Relaxed point defects in Ca4SrAu2O8 (I4/mmm)

Each is one defect in a periodic cell, named by the atoms that it adds and removes. Nearby atoms may have rearranged, and its site needn't be the most stable one. Unless it was free, the lattice is the bulk crystal's, which may come from another functional.

Au in place of one Sr atom (Au9Ca16O32Sr3, charge +1), relaxed in r2SCAN:
60
Lattice="8.1178 0 -6.1923 0 -8.1178 -6.1923 0 8.1178 -6.1923" pbc="T T T"
Ca 6.377 -1.741 -15.54
Ca 6.368 1.751 -15.515
Au 8.113 -4.068 -13.884
O 8.11 -2.085 -13.926
Au 4.051 -0.005 -13.884
O 6.033 -0.008 -13.927
O 4.024 1.996 -13.922
O 6.121 4.093 -13.924
Ca 5.753 -2.365 -12.417
Ca 5.762 2.357 -12.402
Ca 5.941 -5.937 -12.311
Ca 2.181 -2.177 -12.311
Ca 2.183 2.183 -12.33
Ca 5.933 5.934 -12.335
O 8.11 -6.043 -10.882
O 2.074 -0.007 -10.884
O 6.076 0.009 -10.87
O 8.111 2.043 -10.865
O 4.063 -6.106 -10.783
O 2.01 -4.054 -10.783
O 6.108 -4.062 -10.785
O 4.056 -2.009 -10.785
Au 4.067 0.001 -10.816
O 4.053 2.009 -10.784
O 2.009 4.053 -10.784
O 6.11 4.067 -10.787
O 4.066 6.111 -10.786
Ca 6.28 -1.837 -9.431
Ca 6.282 1.836 -9.411
Ca 1.751 -1.749 -9.324
Ca 1.743 1.743 -9.341
Sr 4.058 -4.059 -9.24
Sr 4.06 4.06 -9.248
O 8.099 -1.988 -7.855
O 6.13 -0.021 -7.852
O 1.996 -4.095 -7.729
O 4.091 -1.997 -7.732
O 2.085 0.009 -7.73
Au 4.068 0.005 -7.692
O 4.119 2.003 -7.728
O 0.009 2.087 -7.727
O 6.115 4.001 -7.73
Au 0.005 4.069 -7.691
O 2.003 4.12 -7.728
O 4.002 6.115 -7.73
Au 8.117 -0.001 -7.448
Ca 2.355 -2.357 -6.209
Ca 2.367 2.368 -6.221
Sr 0 0.001 -6.122
O 0.009 -2.041 -4.678
O 2.043 -0.006 -4.674
O 6.045 0.011 -4.696
O 0.011 6.045 -4.696
Au 0 -4.05 -4.624
Au 4.052 0.002 -4.625
Au 0.001 4.053 -4.624
Ca 1.837 -1.835 -3.219
Ca 1.835 1.836 -3.231
O 1.988 0.013 -1.652
O 0.013 1.987 -1.652

Au in place of one Ca atom (Au9Ca15O32Sr4, charge +1), loosely relaxed in r2SCAN:
60
Lattice="8.1178 0 -6.1923 0 -8.1178 -6.1923 0 8.1178 -6.1923" pbc="T T T"
Ca 6.395 -1.723 -15.466
Ca 6.348 1.759 -15.482
O 6.135 -4.006 -13.951
O 4.112 -1.983 -13.951
O 6.105 4.018 -13.964
Au 8.114 -4.087 -13.892
Au 4.033 -0.003 -13.894
O 6.05 0.058 -13.876
O 8.1 6.067 -13.92
Ca 5.866 -2.253 -12.385
Ca 5.997 2.29 -12.385
Au 8.114 -4.086 -10.875
Au 4.034 -0.004 -10.871
O 6.051 0.058 -10.894
O 3.96 2.027 -10.894
O 2.027 3.961 -10.891
O 4.1 -6.105 -10.767
O 7.987 -6.074 -10.831
O 2.011 -4.016 -10.767
O 6.134 -4.006 -10.818
O 4.112 -1.983 -10.818
O 2.046 -0.131 -10.832
O 6.105 4.017 -10.806
O 8.101 6.066 -10.849
Sr 4.099 -4.017 -9.353
Ca 1.723 1.723 -9.396
Ca 1.758 -1.769 -9.291
Ca 6.395 -1.722 -9.304
Ca 6.349 1.758 -9.287
Sr 4.1 4.1 -9.225
O 4.017 -2.011 -7.772
Au 4.062 0.001 -7.762
O 4.101 2.012 -7.81
Au 0 4.063 -7.763
O 2.011 4.103 -7.81
O 3.959 -6.089 -7.684
O 2.028 -4.159 -7.685
O 0.058 -2.069 -7.683
O 2.053 0.012 -7.719
O 6.066 -0.017 -7.728
O 7.986 2.043 -7.744
O 0.012 2.053 -7.718
O 2.045 7.986 -7.744
Sr 0.108 -8.01 -6.191
Au 2.935 -5.18 -6.19
Ca 5.847 -2.27 -6.192
Ca 2.29 -2.122 -6.193
Sr 0.021 0.019 -6.193
Ca 2.311 2.312 -6.193
Ca 5.845 2.266 -6.192
Ca 2.266 5.845 -6.192
O 0.058 -2.068 -4.702
O 2.052 0.012 -4.666
O 6.065 -0.017 -4.656
O 0.012 2.052 -4.667
O 4.016 -2.011 -4.612
Au 4.062 0.002 -4.622
Au 0 4.062 -4.622
Ca 1.757 -1.768 -3.095
Ca 1.722 1.722 -2.988
